Relaxed point defects in Cs2NaBiO3 (P213)

Each is one defect in a periodic cell, named by the atoms that it adds and removes. Nearby atoms may have rearranged, and its site needn't be the most stable one. Unless it was free, the lattice is the bulk crystal's, which may come from another functional.

Bi in place of one O atom (Bi9Cs16Na8O23, charge -1), relaxed in r2SCAN:
56
Lattice="9.1666 9.1666 0 9.1666 0 -9.1666 0 9.1666 -9.1666" pbc="T T T"
Bi 12.059 11.008 -16.404
O 15.693 13.906 -16.174
Bi 16.05 15.938 -16.053
Bi 9.74 11.109 -14.615
O 15.881 16.039 -14.002
Cs 13.594 13.626 -13.904
Cs 18.166 13.845 -13.941
O 11.618 15.889 -13.697
Cs 13.683 18.225 -13.737
Cs 13.432 9.06 -13.518
O 11.283 6.731 -13.348
Cs 8.654 8.385 -12.618
Na 6.26 6.101 -12.012
O 13.93 11.556 -11.602
Bi 6.906 11.72 -11.622
Bi 11.528 16.152 -11.647
O 7.093 13.774 -11.47
O 7.292 4.31 -11.357
Bi 11.59 6.842 -11.298
Bi 15.979 11.468 -11.286
O 13.538 15.979 -11.253
O 13.641 6.94 -11.226
Na 11.738 11.059 -11.165
O 11.247 8.856 -11.069
Cs 4.887 9.109 -9.617
O 6.992 11.304 -9.585
Cs 4.763 13.6 -9.414
Cs 13.825 13.661 -9.289
Cs 13.665 9.301 -9.181
O 16.012 11.243 -9.227
Cs 9.133 13.774 -9.191
O 11.417 2.493 -9.125
Cs 0.251 9.227 -9.083
Cs 9.274 9.401 -8.952
O 11.413 11.763 -9.018
Cs 9.174 4.45 -8.946
O 2.941 8.937 -7.56
Na 7.239 11.883 -7.453
Na 7.104 2.8 -7.15
O 8.926 6.998 -7.113
O 8.939 15.9 -7.091
Bi 11.367 11.521 -6.968
Bi 6.86 6.977 -6.899
O 11.701 9.484 -6.871
O 6.56 4.929 -6.823
O 9.312 11.496 -6.684
Na 11.025 7.406 -6.535
Na 1.588 7.731 -6.203
O 6.769 7.415 -4.867
Cs 9.213 9.284 -4.687
Cs 4.568 4.821 -4.582
Cs 8.942 5.304 -4.556
Na 6.479 6.651 -2.79
O 4.842 2.441 -2.735
O 11.305 9.036 -2.496
Na 2.841 1.882 -1.978

Bi in place of one O atom (Bi9Cs16Na8O23, charge +2, atomic moments summing to 0.7 μB), loosely relaxed in r2SCAN:
56
Lattice="9.1666 9.1666 0 9.1666 0 -9.1666 0 9.1666 -9.1666" pbc="T T T"
Bi 12.321 11.404 -16.469
O 15.634 13.83 -16.161
O 18.009 15.987 -16.215
Bi 15.948 15.875 -16.018
O 11.233 9.612 -15.842
Bi 9.952 11.043 -14.837
O 15.801 15.981 -13.965
Cs 18.104 13.734 -13.932
Cs 13.659 13.738 -13.738
Cs 13.602 18.175 -13.736
O 11.499 15.897 -13.627
Cs 13.602 9.068 -13.488
O 11.308 6.633 -13.412
Cs 8.68 8.297 -12.813
Na 6.289 6.164 -11.895
O 13.958 11.519 -11.614
Bi 6.945 11.673 -11.615
Bi 11.476 16.147 -11.578
O 7.154 13.723 -11.483
Bi 11.608 6.922 -11.386
O 11.229 8.953 -11.381
O 7.242 4.323 -11.287
O 13.66 7.004 -11.321
Bi 16.008 11.467 -11.346
O 13.5 15.964 -11.218
Na 11.856 11.059 -11.03
Cs 4.833 9.125 -9.677
O 6.984 11.2 -9.604
O 16.121 11.066 -9.304
Cs 13.814 13.638 -9.323
Cs 0.122 9.179 -9.178
Cs 13.678 9.243 -9.193
O 11.483 2.491 -9.099
Cs 9.121 4.506 -9.057
Cs 9.163 13.745 -9.128
Cs 9.357 9.36 -8.993
O 11.465 11.782 -8.982
Na 7.298 11.841 -7.481
Na 6.777 2.723 -7.327
O 8.965 6.898 -7.176
Bi 6.923 6.862 -6.895
O 11.724 9.433 -6.901
Bi 11.397 11.474 -6.942
O 6.708 4.796 -6.789
O 9.342 11.464 -6.696
Na 11.036 7.37 -6.535
Na 1.611 7.381 -6.226
O 6.892 7.289 -4.868
Cs 9.241 9.235 -4.696
Cs 4.594 4.77 -4.582
Cs 8.974 5.167 -4.618
Na 6.531 6.616 -2.794
O 4.897 2.356 -2.711
O 11.323 9.04 -2.316
Na 2.821 1.949 -2.063
Cs 4.908 4.596 -0.4

Bi in place of one Cs atom (Bi9Cs15Na8O24, charge +4), loosely relaxed in r2SCAN:
56
Lattice="9.1666 9.1666 0 9.1666 0 -9.1666 0 9.1666 -9.1666" pbc="T T T"
Bi 9.541 9.541 -17.967
O 18.03 16.895 -16.869
Bi 11.311 11.309 -16.2
O 16.214 14.186 -16.222
O 9.286 10.929 -16.042
Bi 16.067 16.205 -16.042
O 7.071 7.088 -13.987
Cs 18.248 13.85 -13.852
O 11.38 6.747 -13.686
Cs 13.664 8.937 -13.594
Cs 9.162 9.161 -13.596
Cs 13.899 13.908 -13.602
Cs 13.651 18.242 -13.649
O 11.294 16.192 -13.316
Na 6.519 6.518 -11.814
Bi 11.479 6.952 -11.622
O 4.657 11.367 -11.582
O 11.274 9.001 -11.507
O 7.005 13.512 -11.503
Bi 6.722 11.472 -11.384
Bi 16.202 11.46 -11.439
O 7.091 4.348 -11.262
O 13.518 6.841 -11.333
O 14.181 11.286 -11.296
Bi 11.466 16.062 -11.294
O 4.352 7.072 -11.238
Na 11.971 11.002 -10.927
O 10.631 18.025 -10.615
O 16.892 10.631 -9.478
Cs 4.746 13.657 -9.408
Cs 13.745 9.062 -9.264
O 6.843 11.274 -9.334
Cs 13.855 13.648 -9.259
Cs 9.072 13.741 -9.281
Cs 9.164 4.744 -9.18
Cs 4.751 9.161 -9.168
O 10.928 2.297 -9.059
Cs 9.323 9.311 -9.016
O 11.378 11.802 -8.959
Na 7.315 2.601 -7.476
O 2.296 9.282 -7.413
Na 7.416 11.976 -7.332
O 9.01 6.819 -7.059
O 6.747 4.653 -6.964
O 11.804 9.375 -6.952
Bi 6.959 6.716 -6.865
Bi 11.401 11.399 -6.935
Na 1.701 7.31 -6.573
O 9.38 11.38 -6.522
Na 11.006 7.406 -6.359
O 6.836 7.003 -4.826
Cs 8.942 4.739 -4.679
Cs 4.609 4.601 -4.575
Cs 9.065 9.065 -4.592
Na 6.445 6.441 -2.73
Na 2.601 1.691 -1.861

Bi in place of one Cs atom (Bi9Cs15Na8O24, charge +2), loosely relaxed in r2SCAN:
56
Lattice="9.1666 9.1666 0 9.1666 0 -9.1666 0 9.1666 -9.1666" pbc="T T T"
Cs 9.261 9.227 -18.224
Bi 11.312 11.308 -16.172
O 17.973 15.876 -16.001
O 9.257 11.301 -15.894
Bi 15.94 15.785 -15.786
O 15.623 13.781 -15.45
Cs 9.227 9.14 -13.808
Cs 13.59 9.003 -13.723
O 11.989 15.573 -13.651
O 15.691 16.068 -13.689
Bi 14.298 14.299 -13.168
O 13.771 12.137 -11.894
O 16.076 13.789 -11.826
O 11.33 9.081 -11.562
Bi 15.765 11.697 -11.56
Bi 11.689 15.904 -11.645
O 11.476 17.938 -11.573
Na 6.868 6.845 -11.468
Bi 11.533 7.018 -11.52
O 7.159 13.539 -11.362
O 13.804 15.67 -11.422
Bi 6.808 11.505 -11.288
O 13.567 6.92 -11.166
Na 11.885 11.184 -11.105
O 15.844 11.507 -9.528
Cs 4.629 13.565 -9.289
Cs 4.525 9.22 -9.163
Cs 13.633 9.213 -9.193
O 6.802 11.253 -9.232
O 11.317 2.432 -9.058
Cs 4.614 4.491 -9.079
Cs 9.15 4.505 -9.105
Cs 9.116 13.604 -9.062
Cs 9.354 9.317 -8.977
O 11.472 11.658 -8.954
Na 7.227 2.708 -7.378
O 9.087 6.749 -7.051
Na 7.225 11.85 -7.128
O 2.438 9.254 -7.001
O 11.69 9.32 -6.859
Bi 11.414 11.373 -6.903
O 6.657 4.751 -6.794
Bi 7.035 6.78 -6.78
O 9.363 11.423 -6.626
Na 1.785 7.221 -6.435
Na 11.18 7.185 -6.431
Cs 9.028 4.601 -4.738
O 6.971 7.139 -4.747
Cs 9.25 9.087 -4.669
Cs 9.218 13.789 -4.68
Cs 4.656 4.622 -4.485
Cs 13.639 9.177 -4.502
O 2.365 6.657 -4.39
Na 6.456 6.426 -2.701
O 4.769 2.314 -2.46
Na 2.713 1.758 -1.912

Bi in place of one Cs atom (Bi9Cs15Na8O24, charge +1, atomic moments summing to 0.3 μB), loosely relaxed in r2SCAN:
56
Lattice="9.1666 9.1666 0 9.1666 0 -9.1666 0 9.1666 -9.1666" pbc="T T T"
Cs 9.253 9.231 -18.226
Bi 11.31 11.303 -16.171
O 17.958 15.898 -16.015
O 9.257 11.265 -15.867
Bi 15.914 15.801 -15.837
O 15.613 13.79 -15.554
Cs 13.585 9.005 -13.705
Cs 9.214 9.123 -13.73
O 11.938 15.565 -13.669
O 15.642 16.022 -13.733
Cs 4.491 9.167 -13.621
Bi 14.291 14.285 -13.176
O 13.782 11.998 -11.91
O 16.039 13.743 -11.856
Bi 11.644 15.895 -11.664
Bi 15.782 11.649 -11.573
O 11.463 17.936 -11.574
Bi 11.542 7.01 -11.505
O 11.366 9.074 -11.54
Na 6.882 6.869 -11.441
O 7.177 13.554 -11.384
O 13.752 15.62 -11.45
Bi 6.819 11.509 -11.287
O 13.587 6.918 -11.162
Na 11.869 11.179 -11.089
O 15.878 11.467 -9.536
Cs 4.631 13.558 -9.284
Cs 4.6 9.198 -9.172
Cs 13.628 9.225 -9.22
O 6.792 11.327 -9.225
O 11.287 2.454 -9.054
Cs 4.682 4.487 -9.117
Cs 9.137 4.58 -9.108
Cs 9.09 13.604 -9.06
Cs 9.35 9.32 -8.975
O 11.465 11.698 -8.949
Na 7.259 2.714 -7.396
Na 7.234 11.843 -7.122
O 9.089 6.756 -6.971
O 2.463 9.253 -7.034
O 11.727 9.333 -6.852
Bi 11.41 11.379 -6.903
O 6.676 4.755 -6.803
Bi 7.028 6.798 -6.784
O 9.365 11.433 -6.585
Na 11.184 7.205 -6.439
Na 1.769 7.253 -6.422
Cs 9.028 4.596 -4.735
Cs 0.029 4.671 -4.658
O 6.94 7.15 -4.738
Cs 9.249 9.073 -4.677
Cs 4.68 4.653 -4.473
O 2.353 6.663 -4.382
Na 6.484 6.45 -2.678
O 4.774 2.321 -2.46
Na 2.729 1.747 -1.879

Bi in place of one Na atom (Bi9Cs16Na7O24, charge +2), loosely relaxed in r2SCAN:
56
Lattice="9.1666 9.1666 0 9.1666 0 -9.1666 0 9.1666 -9.1666" pbc="T T T"
Cs 9.306 9.308 -18.192
O 18.064 15.993 -16.155
Bi 11.376 11.379 -16.122
O 15.794 13.916 -15.929
Bi 16.058 15.924 -15.852
O 9.329 11.403 -15.837
Cs 9.282 9.19 -13.789
Cs 13.67 13.671 -13.827
O 6.835 6.997 -13.667
Cs 13.592 8.979 -13.644
O 11.57 15.796 -13.582
O 13.91 11.57 -11.698
Bi 6.721 6.72 -11.612
Bi 11.648 16.063 -11.575
O 6.993 4.663 -11.503
Bi 11.498 6.936 -11.521
O 11.221 8.987 -11.524
O 11.348 18.069 -11.507
Bi 6.812 11.5 -11.398
Bi 15.919 11.645 -11.439
O 7.135 13.544 -11.426
O 4.667 6.84 -11.338
O 13.543 6.907 -11.203
Na 11.845 11.041 -11.045
O 15.992 11.349 -9.433
O 6.808 11.225 -9.347
Cs 4.685 13.598 -9.349
Cs 13.659 9.193 -9.246
Cs 9.186 4.546 -9.05
Cs 4.546 9.285 -9.143
Cs 13.773 13.564 -9.13
Cs 9.087 13.664 -9.142
O 11.397 2.498 -9.003
Cs 9.281 9.282 -9.049
O 11.397 11.712 -8.989
Na 7.287 2.736 -7.32
Na 7.288 11.852 -7.293
O 8.985 6.807 -7.11
O 6.599 4.771 -6.862
O 2.489 9.331 -6.935
O 11.708 9.341 -6.932
Bi 11.384 11.384 -6.946
Bi 6.934 6.815 -6.834
O 9.341 11.4 -6.618
Na 11.039 7.287 -6.48
Na 1.844 7.289 -6.433
O 6.905 7.133 -4.79
Cs 9.201 13.775 -4.769
Cs 8.982 4.687 -4.734
Cs 9.191 9.088 -4.669
Cs 13.562 9.204 -4.556
Cs 4.62 4.623 -4.546
O 2.302 6.602 -4.398
Na 6.417 6.418 -2.748
O 4.767 2.308 -2.562
Na 2.731 1.849 -1.878

Bi in place of one Na atom (Bi9Cs16Na7O24, charge +1, atomic moments summing to 0.5 μB), loosely relaxed in r2SCAN:
56
Lattice="9.1666 9.1666 0 9.1666 0 -9.1666 0 9.1666 -9.1666" pbc="T T T"
Cs 9.306 9.318 -18.212
O 18.096 15.993 -16.17
Bi 11.379 11.389 -16.119
O 15.806 13.92 -15.961
Bi 16.081 15.933 -15.888
O 9.332 11.394 -15.813
Cs 9.274 9.163 -13.78
Cs 13.721 13.722 -13.758
O 6.826 7.029 -13.733
Cs 13.6 8.991 -13.615
O 11.535 15.782 -13.566
O 13.871 11.506 -11.684
Bi 6.782 6.814 -11.637
O 6.959 4.683 -11.527
Bi 11.496 6.919 -11.522
O 11.208 8.97 -11.513
Bi 11.621 16.037 -11.543
O 11.398 18.067 -11.477
Bi 6.801 11.489 -11.4
Bi 15.896 11.635 -11.442
O 7.134 13.537 -11.441
O 4.661 6.803 -11.347
O 13.547 6.898 -11.208
Na 11.806 11.034 -11.035
O 15.986 11.374 -9.417
Cs 13.685 9.207 -9.271
O 6.802 11.235 -9.345
Cs 4.697 13.599 -9.347
Cs 4.546 9.256 -9.19
Cs 13.793 13.577 -9.179
Cs 9.146 4.553 -9.095
Cs 9.263 9.257 -9.057
Cs 9.084 13.672 -9.15
O 11.384 2.516 -9
O 11.361 11.713 -8.985
Na 7.295 2.736 -7.312
Na 7.296 11.85 -7.291
O 8.987 6.802 -7.105
O 11.716 9.327 -6.959
O 6.596 4.77 -6.868
O 2.509 9.342 -6.933
Bi 11.376 11.368 -6.944
Bi 6.933 6.811 -6.846
O 9.335 11.363 -6.595
Na 11.039 7.287 -6.464
Na 1.867 7.294 -6.448
O 6.884 7.122 -4.804
Cs 8.992 4.704 -4.726
Cs 9.166 13.791 -4.74
Cs 9.195 9.059 -4.629
Cs 4.643 4.645 -4.528
Cs 13.568 9.159 -4.511
O 2.304 6.603 -4.404
Na 6.462 6.455 -2.718
O 4.755 2.324 -2.556
Na 2.721 1.859 -1.872
